Relaxed crystal structures

Y2NiAuAl6 (P4mm), relaxed in r2SCAN:
{"group": "P4mm", "cell": {"a": 4.168, "c": 10.693}, "sites": [["Y", "1a", 0, 0, 0], ["Y", "1b", 0.5, 0.5, 0.4801], ["Ni", "1a", 0, 0, 0.3493], ["Au", "1b", 0.5, 0.5, 0.8593], ["Al", "1a", 0, 0, 0.5636], ["Al", "1b", 0.5, 0.5, 0.0882], ["Al", "2c", 0.5, 0, 0.2456], ["Al", "2c", 0.5, 0, 0.724]]}

Y2Ni2In (Immm), relaxed in r2SCAN:
{"group": "Immm", "cell": {"a": 4.326, "b": 5.632, "c": 8.185}, "sites": [["Y", "4j", 0.5, 0, 0.2939], ["Ni", "4h", 0, 0.209, 0.5], ["In", "2a", 0, 0, 0]]}

LaYNi4 (F-43m), relaxed in r2SCAN:
{"group": "F-43m", "cell": {"a": 7.217}, "sites": [["Y", "4a", 0, 0, 0], ["La", "4c", 0.25, 0.25, 0.25], ["Ni", "16e", 0.6258, 0.6258, 0.6258]]}

YNiPdSn (F-43m), relaxed in r2SCAN:
{"group": "F-43m", "cell": {"a": 6.613}, "sites": [["Y", "4a", 0, 0, 0], ["Sn", "4b", 0.5, 0.5, 0.5], ["Ni", "4c", 0.25, 0.25, 0.25], ["Pd", "4d", 0.75, 0.75, 0.75]]}

YNiPdIn (F-43m), relaxed in r2SCAN:
{"group": "F-43m", "cell": {"a": 6.62}, "sites": [["Y", "4a", 0, 0, 0], ["In", "4b", 0.5, 0.5, 0.5], ["Ni", "4c", 0.25, 0.25, 0.25], ["Pd", "4d", 0.75, 0.75, 0.75]]}

Y2NiPd3In2 (P-4m2), relaxed in r2SCAN:
{"group": "P-4m2", "cell": {"a": 4.723, "c": 6.705}, "sites": [["Ni", "1a", 0, 0, 0], ["Pd", "1b", 0.5, 0.5, 0], ["Pd", "1c", 0.5, 0.5, 0.5], ["Pd", "1d", 0, 0, 0.5], ["Y", "2g", 0, 0.5, 0.2456], ["In", "2g", 0, 0.5, 0.7567]]}
